Relaxed structures from a DFT study of Ir on Si's site in SiO2 (P3221)

They can include metastable forms and reference structures, such as a clean host or a free molecule. Learned potentials proposed many of the starting structures, and made any amorphous part.

A periodic cell (IrO96Si47, charge +1), relaxed in HSE06:
144
Lattice="-12.4556 4.3147 0 -2.4911 -12.9442 0 7.4733 4.3147 10.9336" pbc="T T T"
Si -8.683 -6.361 0.004
Si -3.686 -6.34 0.012
Si -8.65 2.231 0.032
O -4.654 -10.489 0.667
O -2.269 -6.085 0.728
O -9.739 -1.768 0.708
O -4.748 -1.818 0.71
O -12.219 2.501 0.675
O -7.214 2.494 0.7
O -7.311 -6.084 0.795
O -12.273 -5.78 0.779
O -9.845 -6.816 1.036
O -4.787 -6.793 1.093
O -12.226 -2.521 1.108
O -7.247 -2.523 1.1
O -2.257 -2.536 1.121
O -4.691 1.829 1.122
O -9.727 1.808 1.15
O -2.166 -11.121 1.473
Si -6.19 -6.558 1.849
Si -1.188 -6.585 1.821
Si -11.207 -6.5 1.828
Si -3.685 -2.283 1.828
Si -8.661 -2.238 1.813
Si -11.175 2.044 1.821
Si -6.133 2.052 1.816
Si -3.76 -10.868 1.946
O -11.797 -7.872 2.417
O -1.691 -7.983 2.46
O -6.632 -7.949 2.53
O -9.153 -3.599 2.52
O -4.158 -3.646 2.546
O 0.792 -3.633 2.521
O -6.6 0.683 2.521
O -1.719 0.701 2.605
O -8.506 -1.082 2.929
O -3.567 -1.123 2.946
O 1.365 -1.091 2.919
O -6.033 3.216 2.923
O -3.656 -9.662 2.989
O -1.036 -5.473 2.98
O -10.988 -5.413 2.99
O -6.03 -5.43 2.988
Si -7.589 -8.63 3.635
Si -2.614 -8.595 3.634
Si -7.565 0.018 3.633
Si -10.154 4.345 3.593
Si -10.043 -4.29 3.668
Si -5.105 -4.308 3.674
Si -0.114 -4.337 3.658
Si -2.662 -0.035 3.701
O -8.541 -7.525 4.317
O -3.478 -7.422 4.296
O -6.051 -3.186 4.34
O -8.497 1.14 4.317
O 1.383 1.11 4.349
O -10.954 -3.191 4.407
O -1.07 -3.245 4.359
O -3.597 1.072 4.396
O -1.695 -9.311 4.742
O -9.157 3.663 4.657
O -9.086 -4.989 4.758
O -4.2 -4.966 4.84
O 0.849 -4.99 4.776
O -6.655 -0.67 4.775
O -1.714 -0.73 4.796
O -4.172 3.62 4.758
Si -8.655 -6.378 5.444
Si -8.66 2.324 5.399
Si -3.668 -6.347 5.475
Si 1.319 -6.344 5.51
Si -1.197 -2.093 5.478
Si -6.174 -2.04 5.464
Si -3.699 2.264 5.482
Si 1.284 2.274 5.46
O 2.717 2.535 6.144
O -7.237 2.658 6.088
O -7.224 -6.161 6.152
O -2.281 -6.061 6.238
O -4.749 -1.801 6.18
O 0.23 -1.813 6.164
O -2.271 2.525 6.172
O -9.745 -1.735 6.284
O -4.739 -6.954 6.522
O 2.745 -2.457 6.538
O 0.218 -6.824 6.582
O -2.254 -2.558 6.608
O -7.238 -2.504 6.591
O -4.778 1.834 6.602
O 0.227 1.823 6.587
O -7.246 6.124 6.554
Si -6.16 -6.706 7.224
Si -6.227 2.131 7.223
Si -1.187 -6.553 7.318
Si -8.647 -2.279 7.327
Si -3.675 -2.254 7.289
Si 1.321 -2.245 7.267
Si -1.2 2.068 7.289
Si 3.785 2.063 7.258
O -6.827 0.746 7.813
O -4.202 4.902 7.935
O -1.682 -7.917 8.013
O -9.124 -3.659 7.997
O -4.182 -3.613 8.014
O 0.871 -3.616 7.99
O -1.685 0.693 7.971
O 3.3 0.696 7.955
O -5.955 -5.576 8.367
O -1.01 -5.408 8.442
O -3.552 -1.109 8.416
O 1.438 -1.097 8.391
O -6.111 3.184 8.435
O -1.066 3.217 8.413
O 3.919 3.205 8.392
O 4.029 -5.529 8.552
Si -5.039 -4.472 9.04
Si -7.604 0.079 9.032
Si 2.371 -8.654 9.105
Si -0.056 -4.302 9.121
Si -2.603 0.007 9.103
Si 2.378 0.01 9.085
Si -5.134 4.282 9.101
Si -0.121 4.313 9.12
O -6.234 -3.45 9.675
O 1.451 -7.528 9.801
O -0.995 -3.215 9.847
O -3.533 1.109 9.813
O 1.444 1.104 9.804
O -6.046 5.419 9.785
O -1.071 5.409 9.832
O 3.938 -3.235 9.867
O -6.355 -0.447 10.043
O 0.91 -4.994 10.22
O -1.653 -0.689 10.201
O 3.333 -0.688 10.185
O -4.192 3.615 10.222
O 0.824 3.623 10.229
O 5.792 3.613 10.237
O -4.162 -5.016 10.255
Ir -6.335 -2.098 10.827
Si 1.349 -6.374 10.917
Si 6.273 2.235 10.925
Si -3.681 2.261 10.931
Si 1.303 2.252 10.927

A periodic cell (IrO96Si47, net moment 3 μB), relaxed in HSE06:
144
Lattice="-12.4556 4.3147 0 -2.4911 -12.9442 0 7.4733 4.3147 10.9336" pbc="T T T"
Si -6.151 -10.662 0.048
Ir -13.7 -6.477 0.02
Si -6.2 -2.072 0.014
Si -1.147 -2.012 0.007
Si -8.642 -6.456 0.063
O -2.273 -6.227 0.553
O -7.202 -6.16 0.721
O -9.776 -1.863 0.704
O -4.772 -1.818 0.713
O -7.214 2.57 0.672
O -4.759 -10.339 0.785
O -12.214 2.625 0.761
O -12.221 -7.099 0.936
O -12.274 -2.631 1.039
O -9.71 1.869 1.018
O -4.729 -6.871 1.141
O -7.273 -2.526 1.129
O -2.253 -2.453 1.089
O -4.75 1.789 1.129
O -9.606 -6.99 1.238
O -2.215 -10.641 1.604
Si -1.236 -6.603 1.732
Si -8.701 -2.281 1.831
Si -3.671 -2.237 1.813
Si -11.088 2.121 1.803
Si -6.182 2.073 1.811
Si -6.143 -6.599 1.861
Si -3.779 -10.678 2.012
Si -11.02 -6.884 1.987
O -1.771 -7.886 2.545
O -4.12 -3.609 2.525
O -11.545 0.724 2.465
O -6.724 0.719 2.491
O -6.622 -7.943 2.608
O -9.188 -3.633 2.556
O -1.712 0.823 2.578
O -1.059 -5.342 2.724
O -11.079 -5.47 2.758
O -5.989 -5.416 2.948
O -8.56 -1.104 2.925
O -3.522 -1.075 2.923
O 1.579 -1.066 2.935
O -6.019 3.204 2.945
O -8.728 4.848 3.02
O -3.834 -9.541 3.153
Si -0.09 -4.317 3.502
Si -10.192 -4.391 3.566
Si -5.078 -4.279 3.636
Si -7.62 0.003 3.624
Si -7.573 -8.666 3.694
Si -2.68 -8.548 3.706
Si -2.592 0.015 3.657
Si -9.992 4.255 3.831
O -11.244 -3.359 4.223
O -0.991 -3.199 4.226
O -6.05 -3.17 4.283
O -8.51 -7.573 4.407
O -3.499 -7.383 4.431
O -8.568 1.081 4.36
O 1.502 1.117 4.363
O -3.566 1.019 4.45
O 0.773 -5.108 4.608
O -1.723 -9.327 4.746
O -9.292 -5.092 4.708
O -6.641 -0.663 4.723
O -1.552 -0.677 4.674
O -4.159 -4.896 4.807
O -4.193 3.544 4.822
O -9.324 3.504 5.08
Si 1.206 -6.485 5.315
Si -1.086 -2.056 5.357
Si -6.16 -2.034 5.423
Si -8.723 -6.391 5.475
Si -3.688 -6.248 5.54
Si -3.706 2.191 5.547
Si 1.29 2.275 5.467
Si -8.701 2.119 5.587
O -9.753 -2.039 5.877
O -4.73 -1.812 6.136
O 0.334 -1.847 6.088
O -7.324 -6.047 6.201
O -7.259 2.37 6.245
O 2.689 2.58 6.208
O -2.285 -6.011 6.285
O -2.289 2.452 6.261
O -2.178 -2.495 6.441
O 0.199 -6.83 6.526
O -7.247 -2.486 6.525
O -4.804 -6.756 6.583
O 0.223 1.772 6.569
O -7.29 6.086 6.595
O 2.738 -2.74 6.71
O -4.762 1.722 6.674
Si -8.729 -2.23 7.1
Si -3.593 -2.315 7.169
Si -1.189 -6.596 7.308
Si -6.224 -6.503 7.292
Si 1.3 -2.314 7.297
Si -1.175 2 7.332
Si 3.763 2.103 7.313
Si -6.179 2.005 7.381
O -3.944 -3.796 7.721
O -1.667 -8.002 7.939
O 3.663 -5.166 7.934
O 3.324 -7.813 8.003
O 0.704 -3.626 8.002
O -4.176 5.073 8.018
O -1.589 0.622 8.062
O 3.269 0.765 8.056
O -6.641 0.686 8.195
O -3.438 -1.219 8.346
O -6.043 -5.316 8.376
O 1.438 -1.106 8.361
O -1.039 3.164 8.439
O -6.057 3.258 8.389
O 3.961 3.29 8.388
O -1.009 -5.537 8.508
Si -4.919 -4.287 8.908
Si 4.566 -4.319 8.957
Si 2.423 -8.571 9.103
Si -2.571 -0.105 9.118
Si 2.324 0.008 9.117
Si -5.083 4.314 9.116
Si -0.093 4.286 9.096
Si -0.133 -4.359 9.157
O -5.594 -2.888 9.359
O 3.699 -3.182 9.695
O -3.548 0.99 9.791
O 1.357 1.08 9.831
O -1.007 5.421 9.776
O 1.502 -7.505 9.877
O -1.093 -3.282 9.864
O -5.969 5.404 9.895
O 5.026 -5.404 10.054
O -4.081 -4.993 10.085
O -4.143 3.532 10.166
O 0.834 3.619 10.235
O 5.886 3.641 10.162
O 0.854 -4.984 10.265
O -1.725 -0.793 10.312
O 3.238 -0.682 10.255
Si 3.719 -2.085 10.881
Si -3.699 2.164 10.891
Si -1.141 6.61 10.854

A periodic cell (IrO96Si47, charge -1, net moment 2 μB), relaxed in HSE06:
144
Lattice="-12.4556 4.3147 0 -2.4911 -12.9442 0 7.4733 4.3147 10.9336" pbc="T T T"
Si -6.098 -10.712 0.02
Si -8.719 -6.362 0.018
Si -6.163 -2.064 0.006
Si -8.714 2.312 0.007
O -4.665 -10.583 0.74
O -9.74 -1.774 0.709
O -12.231 2.448 0.686
O -7.268 2.581 0.681
O -7.331 -6.103 0.8
O -2.284 -6.02 0.784
O -4.769 -1.784 0.761
O -4.793 -6.839 1.023
O -9.917 -6.715 1.027
O -12.351 -5.517 1.122
O -12.228 -2.475 1.115
O -7.254 -2.537 1.093
O -2.277 -2.512 1.127
O -9.73 1.786 1.15
O -4.753 1.842 1.095
O -2.187 -11.575 1.437
Si -6.176 -6.591 1.806
Si -1.188 -6.56 1.836
Si -8.664 -2.238 1.814
Si -11.171 2.046 1.826
Si -6.186 2.105 1.782
Si -3.623 -11.056 1.908
Si -11.255 -6.378 1.898
Si -3.695 -2.287 1.857
O -11.774 -7.817 2.447
O -6.618 -7.974 2.505
O -1.695 -7.935 2.482
O -4.145 -3.685 2.525
O -9.135 -3.596 2.537
O -6.661 0.736 2.49
O 0.819 -3.629 2.559
O -1.8 0.64 2.677
O -3.514 -9.793 2.933
O -6.002 -5.467 2.949
O -8.512 -1.069 2.915
O 1.377 -1.093 2.916
O -6.066 3.255 2.906
O -1.022 -5.456 3.004
O -3.618 -1.183 3.029
O -10.835 -5.499 3.194
Si -2.584 -8.667 3.6
Si -7.598 -8.611 3.616
Si -7.561 0.023 3.624
Si -10.155 4.372 3.562
Si -5.075 -4.363 3.659
Si -9.965 -4.277 3.739
Si -0.108 -4.321 3.68
Si -2.726 -0.061 3.765
O -3.506 -7.554 4.316
O -8.514 -7.467 4.288
O -6.004 -3.242 4.344
O -10.903 -3.162 4.425
O -1.082 -3.228 4.353
O -8.474 1.114 4.375
O 1.371 1.074 4.395
O -3.678 1.042 4.452
O -9.156 3.658 4.613
O -1.617 -9.308 4.723
O -6.604 -0.712 4.693
O -4.194 3.619 4.736
O -4.171 -5.064 4.798
O 0.832 -4.974 4.819
O -8.955 -4.894 4.838
O -1.814 -0.754 4.9
Si -8.6 -6.343 5.446
Si -6.164 -2.069 5.443
Si -8.667 2.349 5.397
Si -3.657 -6.44 5.466
Si 1.342 -6.328 5.533
Si -1.267 -2.133 5.523
Si -3.736 2.273 5.49
Si 1.303 2.274 5.461
O -7.157 -6.204 6.132
O -7.253 2.753 6.072
O -2.259 -6.129 6.21
O -4.759 -1.811 6.186
O 0.155 -1.844 6.213
O -2.292 2.534 6.157
O 2.734 2.512 6.158
O -9.736 -1.697 6.296
O -4.711 -7.012 6.546
O -7.27 -2.52 6.519
O 2.707 -2.41 6.516
O -7.211 6.158 6.541
O 0.24 -6.842 6.592
O -2.319 -2.69 6.611
O -4.807 1.9 6.629
O 0.223 1.888 6.593
Si -6.133 -6.738 7.248
Si -6.281 2.159 7.217
Si -1.167 -6.558 7.318
Si -8.629 -2.258 7.34
Si -3.724 -2.31 7.323
Si 1.299 -2.225 7.278
Si -1.212 2.114 7.281
Si 3.82 2.067 7.259
O -6.946 0.788 7.69
O -4.227 4.861 7.915
O 3.293 -7.96 7.964
O -1.65 -7.909 8.047
O -1.664 0.743 7.981
O 3.359 0.693 7.963
O -4.286 -3.616 8.064
O 0.891 -3.575 8.057
O -5.967 -5.64 8.388
O -0.981 -5.39 8.415
O -3.472 -1.111 8.362
O 1.417 -1.031 8.353
O 3.925 3.207 8.392
O -1.093 3.281 8.392
O 4.033 -5.496 8.512
O -6.157 3.18 8.462
Si -7.402 -0.023 9.016
Si 2.38 -8.64 9.102
Si -5.284 -4.371 9.103
Si -2.577 0.004 9.087
Si 2.426 -0.008 9.076
Si -5.151 4.267 9.1
Si -0.133 4.345 9.13
Si -0.041 -4.308 9.158
O -6.503 -3.44 9.558
O -6.062 -0.556 9.703
O 1.439 -7.546 9.818
O -3.499 1.096 9.823
O 1.533 1.091 9.843
O -6.056 5.401 9.799
O -1.059 5.46 9.831
O 4.153 -3.35 9.945
O -1.012 -3.26 9.904
O 3.369 -0.804 10.106
O 0.935 -5.016 10.235
O -1.592 -0.694 10.153
O -4.183 3.598 10.199
O 0.792 3.598 10.224
O 5.781 3.591 10.222
O -4.319 -4.974 10.276
Ir -6.203 -2.086 10.916
Si 3.849 -2.112 10.918
Si -3.683 2.249 10.926
Si 6.267 2.234 10.927

A periodic cell (IrO96Si47, charge +1), relaxed in DD-r2SCAN (41.7% exact exchange):
144
Lattice="-12.2604 4.2471 0 -2.4521 -12.7414 0 7.3562 4.2471 10.7833" pbc="T T T"
Si -8.53 -6.243 0.011
Si -3.62 -6.214 0.015
Si -10.97 -2.008 -0.001
Si -8.502 2.224 0.033
O -4.538 -10.317 0.635
O -11.981 2.46 0.635
O -7.133 -5.986 0.734
O -2.184 -5.998 0.675
O -12.015 -5.754 0.679
O -4.627 -1.792 0.661
O -9.541 -1.748 0.663
O -7.055 2.462 0.658
O -9.625 -6.717 1.086
O -4.655 -6.699 1.128
O -11.988 -2.497 1.134
O -7.087 -2.487 1.129
O -2.176 -2.504 1.141
O -4.573 1.793 1.142
O -9.528 1.779 1.174
O -2.109 -10.933 1.468
Si -6.077 -6.483 1.826
Si -1.158 -6.511 1.796
Si -11.023 -6.43 1.797
Si -3.616 -2.276 1.802
Si -8.516 -2.233 1.794
Si -10.986 1.988 1.8
Si -6.026 1.99 1.792
Si -3.696 -10.721 1.928
O -1.694 -7.901 2.394
O -11.633 -7.789 2.36
O -9.033 -3.595 2.45
O -6.526 0.622 2.443
O -6.559 -7.871 2.454
O -4.117 -3.637 2.473
O 0.764 -3.621 2.455
O -1.711 0.641 2.53
O -3.538 -1.153 2.944
O -8.405 -1.112 2.934
O 1.317 -1.114 2.918
O -5.958 3.109 2.93
O -3.626 -9.555 2.999
O -10.864 -5.36 2.971
O -5.961 -5.393 2.989
O -1.044 -5.428 2.971
Si -7.495 -8.503 3.588
Si -2.602 -8.462 3.591
Si -0.137 -4.274 3.609
Si -9.921 -4.233 3.613
Si -5.05 -4.247 3.625
Si -7.474 0.011 3.583
Si -2.645 -0.04 3.65
Si -10.025 4.276 3.551
O -8.432 -7.379 4.225
O -3.454 -7.27 4.202
O -5.979 -3.106 4.247
O -8.386 1.156 4.225
O -1.076 -3.158 4.263
O -10.805 -3.104 4.311
O -3.56 1.095 4.295
O 1.328 1.132 4.259
O -9.042 3.643 4.639
O -1.69 -9.121 4.721
O -8.977 -4.886 4.726
O -6.565 -0.624 4.74
O -4.118 3.607 4.73
O -4.149 -4.851 4.807
O 0.81 -4.877 4.752
O -1.708 -0.681 4.768
Si -8.51 2.306 5.329
Si -8.508 -6.267 5.373
Si -3.594 -6.226 5.401
Si 1.316 -6.226 5.439
Si -6.057 -1.99 5.387
Si -1.159 -2.04 5.404
Si -3.624 2.248 5.406
Si 1.275 2.261 5.393
O -7.066 -6.071 6.034
O 0.28 -1.782 6.04
O 2.722 2.493 6.027
O -7.076 2.621 5.97
O -2.188 -5.969 6.11
O -4.617 -1.775 6.051
O -2.186 2.481 6.056
O -9.539 -1.704 6.168
O -4.614 -6.842 6.474
O 0.27 -6.726 6.541
O -7.067 -2.464 6.541
O 2.754 -2.425 6.492
O -4.657 1.799 6.543
O 0.272 1.793 6.544
O -7.085 6.014 6.507
O -2.162 -2.521 6.558
Si -6.049 -6.625 7.129
Si -6.113 2.077 7.121
Si -1.153 -6.478 7.22
Si -8.488 -2.262 7.232
Si -3.599 -2.249 7.187
Si 1.317 -2.234 7.17
Si -1.168 2.008 7.198
Si 3.74 2.005 7.163
O -6.738 0.701 7.666
O 0.833 -3.604 7.844
O -1.681 0.634 7.832
O 3.225 0.644 7.819
O -4.152 4.78 7.796
O -1.68 -7.839 7.866
O -8.992 -3.636 7.86
O -4.13 -3.613 7.854
O -5.888 -5.532 8.296
O -3.525 -1.14 8.338
O 1.394 -1.124 8.319
O -1.078 3.124 8.343
O 3.84 3.118 8.313
O -1.019 -5.367 8.367
O -6.037 3.096 8.351
O 3.961 -5.474 8.475
Si -4.985 -4.404 8.918
Si -7.516 0.096 8.9
Si 2.315 -8.517 8.983
Si -0.082 -4.237 8.997
Si -2.594 -0.001 8.981
Si 2.309 0.013 8.967
Si -5.076 4.212 8.978
Si -0.148 4.245 8.999
O -6.154 -3.357 9.5
O 1.414 -7.37 9.635
O -3.51 1.127 9.638
O 1.384 1.131 9.63
O -5.973 5.37 9.614
O -1.009 -3.127 9.674
O 3.831 -3.123 9.675
O -1.078 5.368 9.663
O -6.299 -0.382 9.946
O -4.119 -4.894 10.15
O 0.875 -4.875 10.118
O -1.66 -0.641 10.108
O 3.246 -0.621 10.104
O -4.152 3.593 10.124
O 0.785 3.611 10.133
O 5.686 3.595 10.136
Ir -6.26 -2.036 10.667
Si 1.341 -6.251 10.771
Si 1.291 2.24 10.781
Si 6.19 2.218 10.777

A periodic cell (IrO96Si47, net moment 3 μB), relaxed in DD-r2SCAN (41.7% exact exchange):
144
Lattice="-12.2604 4.2471 0 -2.4521 -12.7414 0 7.3562 4.2471 10.7833" pbc="T T T"
Si -6.041 -10.474 0.049
Ir -13.47 -6.352 0.033
Si -6.076 -2.01 0.015
Si -1.109 -1.948 0.007
Si -8.494 -6.33 0.065
O -2.189 -6.127 0.505
O -7.042 2.543 0.622
O -7.041 -6.058 0.672
O -9.568 -1.826 0.652
O -4.638 -1.781 0.67
O -11.959 2.587 0.702
O -4.641 -10.186 0.754
O -11.976 -6.994 0.881
O -12.032 -2.581 1.065
O -7.103 -2.479 1.149
O -2.155 -2.412 1.121
O -4.629 1.738 1.143
O -9.492 1.852 1.062
O -4.604 -6.757 1.157
O -9.399 -6.881 1.262
O -2.142 -10.503 1.629
Si -1.204 -6.513 1.709
Si -6.03 -6.511 1.833
Si -8.544 -2.262 1.802
Si -3.587 -2.223 1.794
Si -6.067 2.018 1.782
Si -10.895 2.071 1.782
Si -3.703 -10.539 1.994
Si -10.824 -6.811 1.969
O -11.381 0.675 2.392
O -6.646 0.672 2.414
O -6.53 -7.854 2.535
O -1.764 -7.795 2.477
O -9.059 -3.614 2.476
O -4.066 -3.595 2.455
O -1.691 0.764 2.524
O -1.074 -5.284 2.726
O -10.923 -5.428 2.766
O -5.919 -5.36 2.94
O -8.451 -1.12 2.919
O -3.482 -1.102 2.933
O 1.511 -1.085 2.942
O -5.932 3.11 2.939
O -8.601 4.707 2.957
O -3.79 -9.428 3.14
Si -10.052 -4.317 3.516
Si -0.113 -4.238 3.456
Si -7.474 -8.524 3.641
Si -5.019 -4.208 3.584
Si -7.528 0.01 3.571
Si -2.576 0.017 3.623
Si -2.662 -8.408 3.656
Si -9.861 4.183 3.793
O -11.084 -3.259 4.13
O -0.992 -3.088 4.128
O -5.969 -3.073 4.186
O -8.409 -7.409 4.295
O -3.475 -7.224 4.329
O -8.463 1.109 4.265
O -3.542 1.059 4.348
O 1.468 1.138 4.277
O 0.735 -4.978 4.592
O -1.709 -9.133 4.72
O -9.16 -4.961 4.683
O -6.558 -0.603 4.691
O -1.564 -0.618 4.687
O -4.115 -4.775 4.777
O -4.144 3.548 4.802
O -9.207 3.484 5.064
Si 1.204 -6.355 5.244
Si -6.046 -1.97 5.345
Si -1.055 -2.001 5.299
Si -8.565 -6.262 5.392
Si 1.295 2.27 5.395
Si -3.608 -6.122 5.464
Si -8.552 2.108 5.513
Si -3.631 2.192 5.473
O -9.552 -1.992 5.753
O -4.607 -1.771 6.014
O 0.376 -1.826 5.986
O -7.141 -5.957 6.055
O -2.183 -5.912 6.148
O -7.096 2.347 6.111
O -2.198 2.415 6.136
O 2.712 2.551 6.085
O -2.095 -2.481 6.4
O 0.259 -6.728 6.48
O -4.662 -6.645 6.545
O -7.09 -2.439 6.463
O 0.282 1.754 6.523
O -7.111 6.003 6.547
O -4.638 1.708 6.622
O 2.747 -2.707 6.655
Si -8.58 -2.227 6.995
Si -3.522 -2.297 7.073
Si -1.147 -6.508 7.208
Si -6.105 -6.423 7.185
Si 1.3 -2.305 7.207
Si -1.132 1.952 7.234
Si 3.729 2.049 7.216
Si -6.071 1.961 7.274
O -3.916 -3.763 7.595
O -1.661 -7.904 7.797
O -9.005 -3.519 7.83
O 3.569 -5.155 7.89
O 0.689 -3.617 7.869
O -1.569 0.576 7.923
O 3.207 0.706 7.898
O -4.128 4.952 7.863
O -6.569 0.638 8.028
O -5.983 -5.265 8.288
O -3.399 -1.23 8.263
O 1.397 -1.127 8.289
O -5.993 3.175 8.312
O 3.873 3.189 8.331
O -1.016 -5.481 8.425
O -1.04 3.083 8.362
Si -4.88 -4.218 8.787
Si 4.465 -4.248 8.84
Si 2.363 -8.435 8.975
Si -0.156 -4.288 9.04
Si -2.549 -0.097 8.995
Si 2.273 0.011 8.991
Si -0.109 4.224 8.974
Si -5.031 4.255 8.987
O -5.56 -2.826 9.204
O 3.615 -3.082 9.526
O -3.513 1.02 9.618
O -1.013 5.368 9.617
O 1.464 -7.323 9.679
O -1.103 -3.183 9.69
O 1.327 1.11 9.66
O -5.903 5.38 9.706
O 4.955 -5.231 9.996
O -4.04 -4.882 9.969
O -4.104 3.527 10.067
O 0.816 3.61 10.126
O 5.771 3.646 10.076
O 0.807 -4.86 10.181
O -1.725 -0.737 10.215
O 3.178 -0.623 10.151
Si 3.679 -2.025 10.73
Si -3.626 2.16 10.741
Si -1.102 6.532 10.708

A periodic cell (IrO96Si47, charge -1, net moment 2 μB), relaxed in DD-r2SCAN (41.7% exact exchange):
144
Lattice="-12.2604 4.2471 0 -2.4521 -12.7414 0 7.3562 4.2471 10.7833" pbc="T T T"
Si -5.988 -10.515 0.017
Si -8.549 -6.231 0.015
Si -6.059 -2.004 0.002
O -11.995 2.405 0.629
O -7.117 2.557 0.625
O -4.549 -10.409 0.702
O -7.136 -5.991 0.726
O -2.178 -5.923 0.718
O -4.643 -1.764 0.7
O -9.537 -1.745 0.655
O -4.646 -6.73 1.071
O -9.676 -6.617 1.073
O -12.074 -5.418 1.083
O -7.091 -2.495 1.121
O -2.194 -2.483 1.145
O -4.641 1.819 1.108
O -11.978 -2.445 1.15
O -9.534 1.767 1.16
O -2.117 -11.395 1.421
Si -6.086 2.057 1.747
Si -6.056 -6.506 1.782
Si -1.151 -6.481 1.81
Si -3.625 -2.28 1.824
Si -8.517 -2.225 1.789
Si -10.984 1.996 1.794
Si -3.554 -10.913 1.879
Si -11.035 -6.295 1.888
O -6.552 -7.884 2.42
O -1.707 -7.848 2.404
O -11.6 -7.724 2.372
O -6.589 0.687 2.4
O -4.103 -3.673 2.45
O -9.016 -3.582 2.465
O 0.787 -3.608 2.489
O -1.788 0.568 2.582
O -3.479 -9.691 2.937
O -8.41 -1.091 2.915
O 1.33 -1.101 2.898
O -6.003 3.165 2.9
O -5.938 -5.422 2.954
O -1.031 -5.41 2.997
O -3.593 -1.209 3.013
O -10.674 -5.456 3.212
Si -10.028 4.317 3.501
Si -7.51 -8.472 3.559
Si -2.581 -8.529 3.552
Si -5.021 -4.295 3.61
Si -0.132 -4.254 3.627
Si -7.47 0.028 3.565
Si -9.826 -4.209 3.696
Si -2.71 -0.066 3.699
O -3.496 -7.397 4.219
O -8.405 -7.308 4.191
O -5.929 -3.148 4.246
O -10.758 -3.079 4.329
O -1.091 -3.14 4.256
O -8.364 1.148 4.267
O -3.635 1.072 4.331
O 1.318 1.12 4.282
O -9.047 3.658 4.585
O -1.623 -9.104 4.701
O -6.514 -0.651 4.652
O -4.146 3.611 4.696
O -4.124 -4.942 4.77
O 0.796 -4.858 4.786
O -8.817 -4.77 4.807
O -1.812 -0.706 4.858
Si -8.519 2.349 5.315
Si -3.59 -6.316 5.392
Si -8.45 -6.222 5.369
Si -1.235 -2.075 5.442
Si -6.046 -2.004 5.363
Si -3.665 2.262 5.401
Si 1.288 2.271 5.385
Si 1.335 -6.206 5.457
O -7.095 2.735 5.944
O -6.997 -6.119 6.01
O -2.218 2.5 6.035
O 2.727 2.483 6.04
O -2.173 -6.035 6.079
O -4.629 -1.768 6.062
O 0.198 -1.797 6.082
O -9.529 -1.669 6.164
O -4.586 -6.894 6.506
O 0.288 -6.734 6.545
O -7.097 -2.472 6.467
O 2.712 -2.363 6.456
O 0.257 1.852 6.534
O -7.058 6.063 6.481
O -2.233 -2.647 6.554
O -4.696 1.86 6.55
Si -6.173 2.111 7.097
Si -6.027 -6.66 7.154
Si -1.136 -6.481 7.217
Si -3.654 -2.302 7.22
Si -8.474 -2.238 7.238
Si 1.292 -2.21 7.17
Si 3.769 2.017 7.157
Si -1.188 2.054 7.178
O -6.87 0.751 7.512
O 3.228 -7.864 7.824
O 3.278 0.646 7.816
O -1.674 0.68 7.822
O -4.175 4.737 7.777
O -1.652 -7.831 7.893
O -4.257 -3.614 7.89
O 0.85 -3.569 7.885
O -5.93 -5.592 8.314
O -0.996 -5.348 8.34
O -3.443 -1.156 8.309
O 1.376 -1.067 8.285
O 3.843 3.125 8.308
O -1.104 3.18 8.317
O 3.943 -5.426 8.419
O -6.08 3.088 8.365
Si -7.325 0.007 8.862
Si 2.322 -8.499 8.976
Si -5.245 -4.304 8.965
Si -0.063 -4.239 9.022
Si -2.569 0.001 8.964
Si 2.353 0.002 8.954
Si -5.098 4.195 8.973
Si -0.162 4.276 9.003
O -6.425 -3.34 9.398
O 1.399 -7.383 9.648
O -6.001 -0.477 9.576
O -3.475 1.123 9.642
O -5.994 5.35 9.618
O -1.012 -3.157 9.717
O 4.037 -3.225 9.736
O 1.459 1.127 9.652
O -1.074 5.416 9.652
O 3.282 -0.715 10.035
O -4.283 -4.855 10.15
O 0.906 -4.889 10.122
O -1.591 -0.626 10.06
O -4.151 3.581 10.104
O 0.753 3.593 10.128
O 5.668 3.574 10.118
Ir -6.08 -2.013 10.764
Si 3.804 -2.038 10.768
Si -3.614 2.233 10.777
Si 6.179 2.215 10.77
Si -1.215 6.553 10.778
